Relaxed structures from a DFT study of a regular O atom near the interface of amorphous HfO2 on amorphous InGaZnO4

They can include metastable forms and reference structures, such as a clean host or a free molecule. Learned potentials proposed many of the starting structures, and made any amorphous part.

A reaction's end (Ga20HHf40In20O160Zn20, charge +1), relaxed in r2SCAN:
261
Lattice="11 0 0 0 11 0 0 0 26.3517" pbc="T T T"
O 7.862 1.029 0.068
O 6.047 8.372 0.102
In 1.742 9.308 0.206
O 5.203 0.045 0.465
O 4.369 5.679 0.459
O 3.416 8.207 0.684
Ga 0.883 4.265 0.769
In 9.529 2.136 0.873
Zn 5.253 1.992 0.988
O 10.479 5.608 0.968
O 0.202 7.997 1.091
O 7.648 9.736 1.515
Zn 7.025 7.496 1.57
O 7.196 5.411 1.691
In 4.842 9.493 1.774
In 9.709 9.579 1.836
O 0.757 10.287 1.85
In 1.876 1.028 1.892
Zn 7.255 0.56 2.039
O 0.69 2.795 1.997
O 1.845 5.34 2.128
O 3.699 1.989 2.211
In 3.676 6.546 2.244
Ga 8.996 5.492 2.261
O 8.827 7.438 2.317
O 6.583 2.382 2.405
Ga 0.556 6.783 2.44
O 9.25 0.827 2.648
O 9.181 3.632 2.649
O 5.406 7.697 2.77
O 3.196 10.328 2.836
Zn 6.238 4.22 2.928
H 1.955 4.937 3.102
O 1.927 7.76 3.143
O 5.891 10.748 3.379
Zn 3.358 3.219 3.554
O 4.536 4.811 3.571
Ga 1.583 9.554 3.553
Zn 4.26 0.695 3.733
O 10.447 5.883 3.666
Zn 8.09 2.402 3.833
In 0.031 3.764 3.791
O 10.381 9.29 3.915
O 1.234 0.692 4.088
O 1.986 4.276 4.401
O 7.684 6.008 4.532
In 9.167 7.6 4.528
In 10.199 0.376 4.588
In 5.856 7.248 4.759
O 3.726 6.936 4.886
Ga 6.872 10.393 4.864
O 6.782 3.312 5.029
O 7.363 8.681 5.04
O 8.17 0.718 5.232
O 3.719 1.863 5.22
O 10.229 2.613 5.252
O 2.068 9.482 5.412
In 3.656 5.006 5.624
Ga 7.269 4.845 5.9
Zn 5.423 2.209 6.021
In 1.988 0.638 6.08
Ga 3.028 8.088 6.106
O 5.9 0.16 6.254
O 5.661 5.684 6.334
O 9.934 7.532 6.484
O 10.956 10.749 6.492
O 4.779 8.521 6.71
Zn 0.4 8.806 6.787
Ga 10.624 3.084 6.993
Ga 7.735 1.038 7.09
O 1.854 7.442 7.346
O 0.077 4.798 7.44
O 8.341 4.913 7.398
Ga 4.882 10.196 7.461
O 1.005 1.944 7.602
O 3.257 4.521 7.571
Ga 9.756 6.125 7.608
O 6.444 2.289 7.679
O 3.138 10.775 7.679
O 9.181 2.195 7.792
Zn 5.575 7.032 7.755
O 8.439 10.612 8.022
Zn 1.723 5.655 8.138
In 10.382 0.393 8.439
O 7.222 7.295 8.699
O 0.604 9.545 8.822
In 7.777 3.504 8.939
O 5.764 10.464 9.013
Zn 2.009 2.297 9.174
O 4.504 6.469 9.249
Ga 2.379 10.034 9.245
Ga 4.191 4.563 9.277
O 10.278 6.699 9.337
In 7.559 9.228 9.263
Zn 5.484 1.424 9.442
O 3.922 2.706 9.539
O 6.087 4.504 10.012
O 3.647 8.938 9.978
O 2.395 5.421 10.102
Ga 10.901 8.365 10.087
O 2.137 0.494 10.276
O 7.161 1.984 10.276
O 10.088 0.933 10.399
Ga 3.156 7.171 10.542
O 9.024 3.992 10.583
In 6.331 6.62 10.567
O 9.272 9.062 10.597
Ga 9.631 5.717 10.786
O 1.336 2.783 10.949
O 1.404 7.929 11.073
O 6.471 8.802 11.075
Ga 4.904 9.861 11.118
O 5.036 0.689 11.294
In 8.307 0.677 11.365
Zn 0.639 0.619 11.565
In 3.374 1.864 11.58
Ga 1.698 4.437 11.647
O 8.184 6.463 11.619
Zn 6.749 3.353 11.714
O -0.001 5.241 11.911
O 4.538 6.765 11.87
O 3.491 3.946 12.131
In 9.863 3.248 12.451
In 8.588 8.466 12.559
O 0.265 9.95 12.552
O 4.218 9.425 12.789
O 7.925 2.185 12.884
Ga 4.457 5.252 12.891
Ga 1.057 8.334 12.97
O 8.041 10.514 13.014
O 6.182 4.551 13.14
O 10.769 1.561 13.185
O 2.627 1.017 13.319
O 2.011 6.696 13.442
O 10.388 7.496 13.367
Zn 5.519 8.282 13.503
O 1.163 3.921 13.588
Zn 7.756 5.806 13.724
O 7.214 7.638 13.838
O 9.38 4.615 13.985
Zn 10.284 10.724 13.96
Hf 0.217 5.734 14.136
Zn 3.268 10.332 14.162
Hf 1.421 2.128 14.468
Hf 7.413 0.971 14.62
O 4.253 5.525 14.719
O 1.845 8.863 14.736
O 5.647 2.261 15.055
Hf 2.985 7.142 15.269
O 4.706 8.224 15.327
Hf 5.663 4.239 15.398
O 8.964 10.882 15.377
O 0.664 0.317 15.513
O 8.421 2.358 15.716
O 7.337 5.205 15.678
O 6.087 10.834 15.722
O 2.871 2.623 15.842
O 1.639 5.665 15.825
O 0.077 2.794 15.925
O 10.189 6.017 15.918
O 3.344 10.741 16.063
Hf 9.183 4.266 16.198
Hf 4.52 1.269 16.518
Hf 9.992 1.156 16.571
Hf 1.3 9.737 16.717
Hf 5.839 9.043 16.779
O 7.512 8.045 16.923
O 2.397 7.856 17.136
O 10.801 8.259 17.131
O 5.372 4.267 17.331
Hf 0.595 6.411 17.448
Hf 1.759 3.347 17.482
O 10.88 4.335 17.651
O 10.473 10.602 17.821
O 5.084 7.402 17.909
O 5.844 1.462 18.036
O 8.301 4.612 17.966
Hf 6.74 6.103 18.144
Hf 9.035 8.748 18.134
O 9.323 1.983 18.298
O 3.463 2.273 18.263
O 2.244 10.256 18.355
O 5.096 9.914 18.529
O 2.11 5.137 18.553
O 7.951 10.396 18.555
O 1.02 1.972 18.658
Hf 3.54 8.489 19.008
Hf 5.208 3.208 19.147
O 8.111 7.176 19.194
Hf 9.819 3.783 19.305
O 10.583 6.115 19.322
Hf 9.657 0.422 19.637
Hf 6.299 0.243 19.744
Hf 2.551 0.835 19.678
O 5.834 5.281 19.696
O 1.66 7.759 19.685
O 9.973 8.908 19.976
O 6.833 2.491 20.16
O 4.549 1.262 20.375
Hf 1.381 5.752 20.372
O 0.497 0.162 20.613
O 8.633 4.779 20.557
O 2.984 9.913 20.617
O 0.423 4.02 20.726
O 4.261 7.587 20.661
O 9.676 2.201 20.76
O 4.158 3.818 20.791
O 8.099 0.157 20.921
Hf 9.254 6.697 20.908
Hf 0.792 9.111 21.032
O 2.262 1.983 21.386
O 5.971 9.913 21.448
Hf 4.672 5.707 21.583
Hf 7.525 3.526 21.726
O 0.16 7.009 21.754
Hf 0.37 2.225 21.863
O 7.88 7.811 21.858
O 2.55 5.914 21.985
Hf 4.114 2.323 22.317
O 6.508 5.19 22.288
Hf 4.169 9.206 22.25
Hf 7.881 9.762 22.383
O 2.076 8.668 22.601
O 10.057 9.535 22.565
O 4.01 0.208 22.846
O 6.153 2.403 22.878
O 8.953 5.652 22.886
O 5.075 7.369 23.104
O 8.705 2.888 23.249
O 4.147 4.268 23.217
Hf 1.528 6.939 23.443
O 0.603 0.802 23.451
O 0.399 3.382 23.522
Hf 7.242 6.704 23.567
O 8.503 0.111 24.009
O 7.254 8.741 24.116
O 3.25 2.116 24.309
Hf 9.687 4.402 24.337
Hf 10.39 10.402 24.354
O 3.937 9.246 24.536
O 6.112 0.285 24.558
Hf 7.308 1.968 24.561
O 0.089 6.005 24.603
O 2.939 6.301 24.712
Hf 4.117 0.225 24.863
O 5.882 5.809 24.895
O 0.608 8.616 24.869
Hf 1.188 2.056 24.994
Hf 3.995 4.314 25.183
O 8.484 6.321 25.306
Hf 4.561 7.383 25.315
O 8.24 3.571 25.615
O 5.567 3.038 25.737
Hf 10.156 7.27 25.849
Hf 7.26 9.999 25.773
O 10.787 0.796 25.922
O 10.737 3.346 25.931
O 9.297 9.239 25.881
O 2.379 0.369 26.119
O 2.258 3.664 26.053
Zn 6.859 4.804 26.24

A reaction's end (Ga20HHf40In20O160Zn20, charge +1), relaxed in r2SCAN:
261
Lattice="11 0 0 0 11 0 0 0 26.3517" pbc="T T T"
O 7.879 1.079 0.053
O 6.016 8.464 0.142
In 1.669 9.419 0.217
O 4.41 5.777 0.342
O 5.152 0.199 0.454
O 3.4 8.39 0.613
Ga 0.853 4.402 0.697
In 9.51 2.202 0.872
O 10.341 5.649 0.86
Zn 5.196 2.121 1.019
O 0.164 8.009 1.199
O 7.646 9.817 1.533
Zn 6.914 7.561 1.637
O 7.145 5.495 1.718
In 4.824 9.677 1.789
In 1.905 1.096 1.931
O 1.808 5.472 1.931
In 9.686 9.574 1.907
O 0.766 10.336 1.916
Zn 7.262 0.678 1.994
O 0.808 2.931 2.029
In 3.578 6.727 1.963
Ga 8.985 5.57 2.167
O 3.652 2.248 2.279
O 6.644 2.534 2.298
O 8.681 7.47 2.451
O 9.203 3.733 2.627
Ga 0.643 6.833 2.562
O 9.238 0.95 2.708
O 5.235 7.847 2.826
Zn 2.819 3.87 2.865
O 3.234 10.531 2.898
Zn 6.244 4.273 2.996
O 4.446 5.025 3.182
O 2.054 7.811 3.23
O 5.856 0.022 3.282
Ga 1.679 9.651 3.605
O 10.407 5.976 3.671
Zn 4.235 1.062 3.8
Zn 8.137 2.48 3.825
In 0.008 3.876 3.806
H 4.215 5.522 4.022
O 10.29 9.309 3.963
O 1.264 0.625 4.173
O 1.898 4.17 4.55
In 10.195 0.379 4.63
In 9.03 7.63 4.592
In 5.705 7.45 4.807
Ga 6.769 10.513 4.768
O 6.708 3.348 4.942
O 7.294 6.11 4.939
O 7.276 8.812 4.963
O 10.165 2.622 5.21
O 3.85 6.332 5.234
O 8.124 0.697 5.301
O 2.132 9.329 5.429
O 3.695 2.112 5.483
O 5.457 0.053 5.94
In 3.361 4.271 5.966
Ga 2.895 7.744 5.996
Zn 5.534 2.083 6.062
Ga 7 4.736 6.134
In 2.029 0.564 6.154
O 9.829 7.518 6.516
O 10.994 10.723 6.519
O 4.695 8.297 6.617
Zn 0.358 8.767 6.815
Ga 10.673 3.059 6.942
O 5.36 4.815 7.07
Ga 7.996 0.945 7.161
O 1.734 7.321 7.31
Ga 4.798 10.039 7.314
O 0.028 4.778 7.429
O 8.311 4.804 7.427
O 1.058 1.93 7.567
O 6.626 2.085 7.634
Ga 9.682 6.069 7.597
O 3.108 10.633 7.724
O 9.329 2.13 7.842
Zn 5.397 6.844 7.756
O 2.877 4.298 7.943
O 8.628 10.521 8.095
Zn 1.558 5.706 8.386
In 10.57 0.386 8.541
O 7.1 7.2 8.598
O 5.872 10.331 8.722
O 0.609 9.457 8.816
Zn 2.163 2.679 8.966
In 7.887 3.365 8.971
Ga 4.59 4.361 8.966
In 7.57 9.114 9.173
O 4.452 6.239 9.314
O 10.249 6.661 9.342
Ga 2.388 9.91 9.319
Zn 5.589 1.192 9.356
O 4.153 2.566 9.396
O 3.719 8.795 9.939
O 6.261 4.414 9.999
Ga 10.876 8.335 10.117
O 2.106 0.354 10.335
O 7.199 1.843 10.277
O 2.071 5.645 10.276
O 10.12 0.931 10.472
In 6.337 6.551 10.542
O 9.074 3.916 10.592
Ga 3.15 7.099 10.623
O 9.236 9.032 10.599
O 1.464 2.791 10.771
Ga 9.645 5.651 10.799
O 6.482 8.74 11.009
O 1.416 8.116 11.11
O 5.019 0.529 11.173
Ga 4.891 9.718 11.16
In 8.338 0.536 11.379
In 3.377 1.784 11.403
Zn 0.666 0.537 11.616
Ga 1.716 4.39 11.634
O 8.185 6.414 11.596
Zn 6.748 3.244 11.696
O 4.587 6.723 11.901
O 3.558 3.885 11.992
O 10.951 5.12 11.965
In 9.82 3.182 12.464
In 8.602 8.424 12.574
O 0.14 9.924 12.616
Ga 4.484 5.153 12.845
O 4.205 9.329 12.816
O 7.931 2.106 12.885
Ga 1.028 8.345 12.992
O 6.209 4.47 13.126
O 8.027 10.456 13.075
O 2.682 1.014 13.25
O 10.833 1.569 13.199
O 10.388 7.427 13.335
O 1.998 6.699 13.434
Zn 5.509 8.164 13.514
O 1.299 3.915 13.558
Zn 7.767 5.744 13.678
O 7.225 7.573 13.826
O 9.389 4.566 14.004
Zn 10.278 10.749 14.032
Hf 0.239 5.686 14.107
Zn 3.285 10.335 14.139
Hf 1.504 2.123 14.433
Hf 7.444 0.964 14.654
O 4.256 5.498 14.665
O 1.848 8.865 14.727
O 5.694 2.259 15.083
Hf 2.984 7.12 15.241
O 4.715 8.182 15.335
Hf 5.666 4.239 15.394
O 8.993 10.905 15.449
O 0.706 0.331 15.522
O 8.481 2.373 15.72
O 7.338 5.208 15.663
O 6.102 10.834 15.73
O 2.94 2.628 15.822
O 1.667 5.633 15.826
O 0.165 2.823 15.897
O 10.215 6.029 15.887
O 3.374 10.731 16.041
Hf 9.184 4.294 16.187
Hf 4.54 1.267 16.521
Hf 10.06 1.207 16.594
Hf 1.317 9.739 16.705
Hf 5.83 9.051 16.769
O 7.517 8.08 16.917
O 2.398 7.857 17.115
O 10.803 8.281 17.118
O 5.377 4.311 17.328
Hf 1.779 3.38 17.434
Hf 0.599 6.426 17.42
O 10.881 4.35 17.636
O 10.482 10.628 17.839
O 5.088 7.432 17.922
O 5.867 1.5 18.034
O 8.305 4.652 17.96
Hf 6.75 6.135 18.134
Hf 9.044 8.793 18.123
O 3.474 2.301 18.248
O 9.338 2.021 18.306
O 2.263 10.281 18.337
O 2.113 5.162 18.535
O 5.1 9.956 18.514
O 1.03 1.985 18.594
O 7.962 10.435 18.576
Hf 3.546 8.522 18.995
Hf 5.215 3.244 19.135
O 8.121 7.216 19.18
Hf 9.827 3.83 19.299
O 10.598 6.141 19.302
Hf 9.655 0.466 19.641
Hf 6.308 0.283 19.736
Hf 2.546 0.875 19.655
O 5.842 5.323 19.689
O 1.673 7.797 19.678
O 9.983 8.917 19.975
O 6.838 2.535 20.163
Hf 1.397 5.785 20.349
O 4.551 1.305 20.359
O 8.639 4.829 20.542
O 0.496 0.203 20.603
O 4.269 7.637 20.648
O 2.978 9.959 20.608
O 0.436 4.055 20.714
O 9.672 2.255 20.774
O 4.149 3.866 20.76
O 8.105 0.205 20.935
Hf 9.272 6.752 20.88
Hf 0.802 9.15 21.018
O 2.258 2.024 21.366
O 5.979 9.957 21.442
Hf 4.692 5.752 21.552
Hf 7.551 3.565 21.721
O 0.173 7.05 21.738
Hf 0.373 2.279 21.87
O 7.91 7.869 21.851
O 2.561 5.963 21.964
Hf 4.175 9.272 22.229
Hf 4.118 2.367 22.285
O 6.529 5.235 22.263
Hf 7.883 9.815 22.393
O 2.072 8.723 22.603
O 10.061 9.582 22.573
O 4.025 0.28 22.821
O 6.155 2.459 22.874
O 8.984 5.678 22.863
O 5.089 7.423 23.068
O 4.157 4.325 23.176
O 8.7 2.938 23.281
Hf 1.538 6.983 23.414
O 0.604 0.851 23.461
O 0.394 3.433 23.528
Hf 7.284 6.745 23.534
O 8.504 0.144 24.02
O 7.232 8.782 24.128
O 3.249 2.174 24.286
Hf 9.683 4.469 24.354
Hf 10.387 10.455 24.357
O 3.981 9.326 24.473
O 6.122 0.339 24.562
Hf 7.286 2.045 24.573
O 0.126 6.049 24.614
O 2.975 6.388 24.672
Hf 4.125 0.298 24.849
O 5.938 5.885 24.852
O 0.609 8.675 24.897
Hf 1.196 2.102 25.004
Hf 3.981 4.387 25.127
Hf 4.618 7.473 25.216
O 8.519 6.403 25.252
O 8.227 3.65 25.641
O 5.551 3.121 25.723
Hf 7.285 10.048 25.776
O 10.798 0.833 25.945
O 10.738 3.373 25.942
Hf 10.175 7.317 25.857
O 9.302 9.282 25.91
O 2.252 3.743 26.009
O 2.383 0.452 26.134
Zn 6.8 4.851 26.265

A reaction's end (Ga20HHf40In20O160Zn20, charge +1), relaxed in HSE06:
261
Lattice="11 0 0 0 11 0 0 0 26.3517" pbc="T T T"
O 7.89 1.056 0.068
O 6.049 8.389 0.105
In 1.732 9.315 0.217
O 5.214 0.054 0.483
O 4.343 5.701 0.455
O 3.409 8.229 0.676
Ga 0.862 4.252 0.767
In 9.571 2.087 0.898
Zn 5.242 2.001 1.008
O 10.486 5.61 0.957
O 0.18 8.003 1.099
O 7.686 9.745 1.494
Zn 7.013 7.469 1.558
O 7.195 5.389 1.687
In 4.843 9.489 1.763
In 1.88 1.015 1.899
In 9.713 9.549 1.852
O 0.756 10.282 1.862
Zn 7.256 0.556 2.032
O 0.692 2.781 1.997
O 1.839 5.332 2.125
O 3.681 1.985 2.226
Ga 8.997 5.481 2.243
In 3.664 6.551 2.233
O 8.811 7.418 2.321
O 6.57 2.368 2.436
Ga 0.548 6.777 2.433
O 9.195 3.629 2.639
O 9.251 0.832 2.671
O 5.391 7.689 2.758
O 3.203 10.319 2.825
Zn 6.241 4.213 2.951
H 1.951 4.932 3.078
O 1.927 7.754 3.117
O 5.904 10.722 3.376
Ga 1.604 9.547 3.545
Zn 3.356 3.202 3.589
O 4.526 4.806 3.58
Zn 4.277 0.682 3.72
O 10.445 5.875 3.651
Zn 8.105 2.395 3.834
In 0.031 3.764 3.788
O 10.349 9.274 3.916
O 1.232 0.665 4.095
O 1.976 4.267 4.409
O 7.673 5.996 4.537
In 9.147 7.581 4.526
In 10.203 0.352 4.592
In 5.851 7.231 4.738
O 3.729 6.948 4.881
Ga 6.876 10.376 4.867
O 6.796 3.307 5.039
O 7.344 8.659 5.03
O 8.179 0.687 5.245
O 3.728 1.834 5.22
O 10.24 2.603 5.24
O 2.063 9.469 5.399
In 3.637 5.031 5.611
Ga 7.258 4.844 5.91
Zn 5.44 2.19 6.016
In 1.986 0.616 6.076
Ga 3.03 8.091 6.106
O 5.902 0.144 6.249
O 5.653 5.692 6.317
O 9.927 7.494 6.47
O 10.956 10.73 6.492
O 4.765 8.52 6.716
Zn 0.388 8.778 6.776
Ga 10.632 3.055 6.984
Ga 7.745 1.02 7.095
O 1.847 7.42 7.317
O 0.07 4.77 7.44
O 8.326 4.902 7.41
Ga 4.88 10.192 7.457
O 1.011 1.921 7.586
O 3.271 4.529 7.55
Ga 9.755 6.097 7.604
O 6.461 2.268 7.681
O 3.13 10.752 7.668
O 9.19 2.179 7.793
Zn 5.563 7.03 7.751
O 8.437 10.598 8.034
Zn 1.724 5.636 8.124
In 10.378 0.364 8.43
O 7.194 7.311 8.709
O 0.602 9.521 8.818
In 7.779 3.482 8.943
O 5.763 10.456 9.002
Zn 2.021 2.272 9.161
O 4.495 6.46 9.248
Ga 2.373 10.023 9.241
Ga 4.194 4.563 9.265
O 10.256 6.67 9.337
In 7.549 9.227 9.274
Zn 5.487 1.414 9.452
O 3.926 2.713 9.532
O 6.093 4.509 9.997
O 3.631 8.933 9.994
O 2.39 5.414 10.096
Ga 10.896 8.337 10.075
O 2.134 0.487 10.26
O 7.16 1.98 10.288
O 10.084 0.897 10.38
Ga 3.152 7.159 10.543
O 8.991 3.978 10.619
In 6.319 6.625 10.56
O 9.27 9.028 10.588
Ga 9.608 5.703 10.794
O 1.353 2.773 10.938
O 1.394 7.913 11.067
O 6.46 8.804 11.071
Ga 4.892 9.853 11.127
O 5.001 0.68 11.28
In 8.327 0.711 11.379
Zn 0.636 0.623 11.553
In 3.365 1.871 11.57
Ga 1.69 4.426 11.633
O 8.164 6.46 11.613
Zn 6.775 3.387 11.709
O 10.989 5.225 11.903
O 4.532 6.749 11.857
O 3.475 3.944 12.141
In 9.857 3.267 12.491
In 8.591 8.471 12.541
O 0.279 9.956 12.555
O 4.232 9.43 12.806
O 7.929 2.196 12.895
Ga 4.449 5.25 12.89
Ga 1.048 8.335 12.961
O 8.062 10.525 12.999
O 6.171 4.557 13.15
O 10.771 1.577 13.177
O 2.626 1.037 13.311
O 2.003 6.712 13.446
O 10.383 7.498 13.35
Zn 5.54 8.315 13.538
O 1.148 3.927 13.59
Zn 7.744 5.825 13.732
O 7.237 7.665 13.832
O 9.379 4.635 13.993
Zn 10.292 10.738 13.956
Hf 0.221 5.744 14.132
Zn 3.251 10.347 14.154
Hf 1.423 2.135 14.469
Hf 7.418 0.982 14.629
O 4.251 5.537 14.716
O 1.842 8.87 14.739
O 5.651 2.273 15.08
Hf 2.983 7.16 15.268
O 4.715 8.226 15.349
Hf 5.658 4.252 15.406
O 8.963 10.899 15.372
O 0.662 0.324 15.507
O 8.433 2.368 15.715
O 7.336 5.205 15.676
O 6.088 10.842 15.727
O 2.869 2.628 15.847
O 1.64 5.689 15.818
O 0.091 2.796 15.935
O 10.197 6.02 15.916
O 3.337 10.758 16.06
Hf 9.179 4.281 16.198
Hf 4.522 1.272 16.529
Hf 9.995 1.163 16.569
Hf 1.309 9.745 16.72
Hf 5.849 9.049 16.798
O 7.514 8.039 16.943
O 2.402 7.868 17.138
O 10.808 8.263 17.137
O 5.383 4.291 17.341
Hf 0.596 6.413 17.442
Hf 1.758 3.348 17.486
O 10.879 4.34 17.654
O 10.481 10.607 17.807
O 5.098 7.419 17.929
O 5.846 1.474 18.047
O 8.306 4.62 17.966
Hf 9.043 8.749 18.139
Hf 6.743 6.111 18.164
O 9.33 1.972 18.297
O 3.47 2.283 18.262
O 2.254 10.261 18.36
O 2.099 5.146 18.55
O 5.096 9.929 18.529
O 7.953 10.393 18.553
O 1.033 1.982 18.67
Hf 3.543 8.502 19.02
Hf 5.213 3.214 19.155
O 8.125 7.185 19.212
Hf 9.823 3.763 19.301
O 10.586 6.135 19.324
Hf 9.674 0.401 19.638
Hf 6.308 0.253 19.746
Hf 2.557 0.841 19.685
O 5.837 5.288 19.71
O 1.669 7.767 19.693
O 9.986 8.979 19.967
O 6.831 2.502 20.177
O 4.553 1.271 20.378
Hf 1.371 5.761 20.367
O 8.64 4.763 20.55
O 0.524 0.17 20.618
O 2.991 9.919 20.622
O 9.708 2.18 20.741
O 0.413 4.029 20.728
O 4.26 7.597 20.672
O 4.174 3.823 20.802
O 8.104 0.157 20.915
Hf 9.252 6.672 20.915
Hf 0.802 9.119 21.032
O 2.272 1.995 21.392
O 5.982 9.918 21.45
Hf 4.664 5.716 21.595
Hf 7.511 3.551 21.738
O 0.157 7.02 21.747
Hf 0.378 2.226 21.862
O 7.907 7.811 21.873
O 2.541 5.917 21.98
Hf 4.119 2.329 22.323
O 6.499 5.212 22.297
Hf 4.179 9.214 22.253
Hf 7.891 9.763 22.378
O 2.08 8.672 22.602
O 10.066 9.544 22.569
O 4.027 0.22 22.857
O 6.159 2.425 22.897
O 8.935 5.631 22.876
O 5.075 7.379 23.106
O 8.723 2.876 23.218
O 4.138 4.272 23.223
Hf 1.53 6.945 23.435
O 0.601 0.81 23.455
O 0.401 3.377 23.53
Hf 7.237 6.716 23.575
O 8.505 0.113 24.01
O 7.243 8.76 24.108
O 3.246 2.115 24.319
Hf 9.687 4.4 24.322
Hf 10.396 10.401 24.355
Hf 7.336 1.971 24.549
O 3.954 9.259 24.527
O 6.119 0.309 24.584
O 0.086 6.01 24.585
O 2.94 6.317 24.704
Hf 4.127 0.232 24.872
O 5.877 5.836 24.907
O 0.62 8.622 24.879
Hf 1.189 2.057 24.992
Hf 3.975 4.333 25.186
O 8.493 6.356 25.287
Hf 4.557 7.401 25.316
O 8.207 3.607 25.543
O 5.536 3.074 25.775
Hf 10.162 7.276 25.836
Hf 7.276 10.009 25.768
O 10.809 0.782 25.927
O 10.706 3.325 25.941
O 9.306 9.237 25.857
O 2.232 3.679 26.041
O 2.388 0.36 26.133
Zn 6.819 4.776 26.241
